Relaxed structures: P-3m1 BaMg2As2(10-11) on R3m GeTe(11-20)

2 cells of BaMg2As2(10-11) on 3 of GeTe(11-20), with [1-210] along [1-10-1]; the film is strained by +4.9% and −4.0% in the plane and +0.1% along its normal. The learned potential PET-MAD placed the film on the substrate, for up to three pairs of terminations. DFT then relaxed up to 6 Å on each side of the interface, with the rest of the substrate held and the rest of the film rigid, and the same atoms of each slab alone.

The interface (28 As, 14 Ba, 33 Ge, 28 Mg and 33 Te atoms), relaxed in r2SCAN+rVV10:
136
Lattice="4.3195 0 0 0.843 18.0058 0 0 0 60.48" pbc="T T F"
Te 4.105 2.761 7.481
Te 4.386 8.762 7.481
Te 4.667 14.764 7.481
Ge 4.02 0.068 7.75
Ge 4.301 6.07 7.75
Ge 4.582 12.072 7.75
Ge 2.08 2.937 9.361
Ge 2.361 8.939 9.361
Ge 2.642 14.941 9.361
Te 2.084 5.783 9.554
Te 2.365 11.785 9.554
Te 2.646 17.787 9.554
Te 4.142 2.795 11.747
Te 4.423 8.796 11.747
Te 4.704 14.798 11.747
Ge 4.233 0.078 11.826
Ge 4.514 6.08 11.826
Ge 4.795 12.082 11.826
Ge 2.281 2.988 13.811
Te 2.133 5.795 13.811
Ge 2.562 8.99 13.811
Te 2.414 11.797 13.811
Ge 2.843 14.992 13.811
Te 2.695 17.799 13.811
Te 4.152 2.794 15.899
Ge 4.582 5.989 15.899
Te 4.433 8.796 15.899
Ge 4.863 11.991 15.899
Te 4.714 14.798 15.899
Ge 5.144 17.993 15.899
Ge 2.281 2.988 17.987
Te 2.133 5.795 17.987
Ge 2.562 8.99 17.987
Te 2.414 11.797 17.987
Ge 2.843 14.992 17.987
Te 2.695 17.799 17.987
Te 4.152 2.794 20.076
Ge 4.582 5.989 20.076
Te 4.433 8.796 20.076
Ge 4.863 11.991 20.076
Te 4.714 14.798 20.076
Ge 5.144 17.993 20.076
Ge 2.281 2.988 22.164
Te 2.133 5.795 22.164
Ge 2.562 8.99 22.164
Te 2.414 11.797 22.164
Ge 2.843 14.992 22.164
Te 2.695 17.799 22.164
Ge 4.212 0.094 24.098
Te 4.177 2.804 24.173
Te 4.43 8.79 24.29
Ge 4.794 11.989 24.305
Te 4.683 14.77 24.279
Ge 4.543 6.014 24.414
Ge 2.121 3.098 26.328
Ge 2.49 8.989 26.33
Te 2.692 17.775 26.324
Te 2.398 11.802 26.392
Ge 2.763 14.85 26.352
Te 2.109 5.859 26.538
Ge 4.073 0.078 28.077
Te 4.163 2.754 28.141
Te 4.329 8.89 28.466
Te 4.545 14.741 28.469
Ge 4.59 12.032 28.567
Ge 4.26 6.297 28.943
Mg 2.525 13.655 30.511
Mg 4.077 3.898 30.786
As 4.621 12.055 31.235
Ba 2.249 9.319 31.255
Ba 3.95 0.205 31.518
As 1.901 2.75 31.542
As 4.194 6.55 31.605
As 2.541 15.79 31.958
Mg 1.992 5.196 32.603
Mg 4.697 14.447 32.687
Mg 4.514 11.393 33.968
Mg 1.914 2.321 34.1
As 2.314 10.013 34.704
As 4.043 0.999 34.866
Ba 4.323 7.443 34.966
Ba 2.605 16.445 35.087
As 2.023 4.862 35.255
As 4.601 13.78 35.268
Mg 4.15 3.458 36.048
Mg 2.412 12.46 36.048
Mg 3.999 0.534 37.471
Mg 2.261 9.537 37.471
As 4.384 8.193 38.283
As 2.645 17.196 38.283
Ba 2.085 5.599 38.487
Ba 4.666 14.602 38.487
As 4.102 3 38.696
As 2.364 12.003 38.696
Mg 1.906 1.653 39.511
Mg 4.487 10.656 39.511
Mg 4.337 7.732 40.933
Mg 2.598 16.735 40.933
As 2.139 6.389 41.746
As 4.721 15.392 41.746
Ba 4.16 3.795 41.949
Ba 2.422 12.797 41.949
As 1.858 1.196 42.158
As 4.439 10.199 42.158
Mg 2.243 8.852 42.973
Mg 4.824 17.855 42.973
Mg 2.092 5.928 44.395
Mg 4.673 14.931 44.395
As 4.215 4.584 45.208
As 2.476 13.587 45.208
Ba 1.916 1.99 45.411
Ba 4.497 10.993 45.411
As 2.195 8.395 45.621
As 4.776 17.398 45.621
Mg 4.318 7.047 46.435
Mg 2.58 16.05 46.435
Mg 4.168 4.124 47.857
Mg 2.429 13.127 47.857
As 1.976 2.772 48.624
As 4.558 11.775 48.624
Ba 4.001 0.169 48.86
Ba 2.263 9.171 48.86
As 4.272 6.572 49.123
As 2.534 15.575 49.123
Mg 2.072 5.202 49.91
Mg 4.653 14.205 49.91
Mg 1.935 2.195 51.218
Mg 4.517 11.198 51.218
As 4.063 0.925 52.113
As 2.325 9.928 52.113
Ba 4.334 7.38 52.397
Ba 2.595 16.383 52.397
As 2.011 4.748 52.554
As 4.592 13.751 52.554
Mg 4.145 3.408 52.982
Mg 2.407 12.41 52.982

The strained slab of P-3m1 BaMg2As2(10-11) alone (28 As, 14 Ba and 28 Mg atoms), relaxed in r2SCAN+rVV10:
70
Lattice="4.3195 0 0 0.843 18.0058 0 0 0 35.84" pbc="T T F"
Mg 4.17 4.197 6.903
Mg 2.432 13.2 6.903
As 1.984 2.855 7.311
As 4.565 11.858 7.311
Ba 3.983 0.243 7.488
Ba 2.245 9.246 7.489
As 4.251 6.684 7.75
As 2.513 15.687 7.75
Mg 2.061 5.406 8.64
Mg 4.642 14.409 8.64
Mg 1.924 2.398 9.961
Mg 4.505 11.401 9.961
As 4.045 1.024 10.752
As 2.307 10.027 10.752
Ba 4.323 7.437 11.006
Ba 2.585 16.441 11.006
As 2.021 4.827 11.243
As 4.602 13.83 11.243
Mg 4.15 3.472 12.018
Mg 2.412 12.475 12.018
Mg 4 0.548 13.44
Mg 2.261 9.551 13.44
As 4.384 8.207 14.253
As 2.645 17.21 14.253
Ba 2.085 5.614 14.456
Ba 4.666 14.616 14.456
As 4.103 3.015 14.665
As 2.364 12.018 14.665
Mg 1.906 1.668 15.48
Mg 4.487 10.671 15.48
Mg 4.337 7.747 16.902
Mg 2.598 16.75 16.902
As 2.139 6.403 17.715
As 4.721 15.406 17.715
Ba 4.16 3.809 17.918
Ba 2.422 12.812 17.918
As 1.858 1.211 18.128
As 4.44 10.213 18.128
Mg 2.243 8.866 18.942
Mg 4.824 17.869 18.942
Mg 2.092 5.942 20.364
Mg 4.674 14.945 20.364
As 4.215 4.599 21.177
As 2.477 13.602 21.177
Ba 1.916 2.005 21.381
Ba 4.497 11.008 21.381
As 2.195 8.409 21.59
As 4.777 17.412 21.59
Mg 4.319 7.062 22.404
Mg 2.58 16.065 22.404
Mg 4.168 4.138 23.826
Mg 2.429 13.141 23.826
As 1.976 2.787 24.594
As 4.558 11.789 24.594
Ba 4.001 0.183 24.829
Ba 2.263 9.186 24.829
As 4.272 6.586 25.092
As 2.534 15.589 25.092
Mg 2.072 5.216 25.88
Mg 4.653 14.219 25.88
Mg 1.936 2.21 27.187
Mg 4.517 11.213 27.187
As 4.063 0.939 28.082
As 2.325 9.942 28.082
Ba 4.334 7.395 28.366
Ba 2.595 16.398 28.366
As 2.011 4.763 28.524
As 4.592 13.766 28.524
Mg 4.145 3.422 28.951
Mg 2.407 12.425 28.951
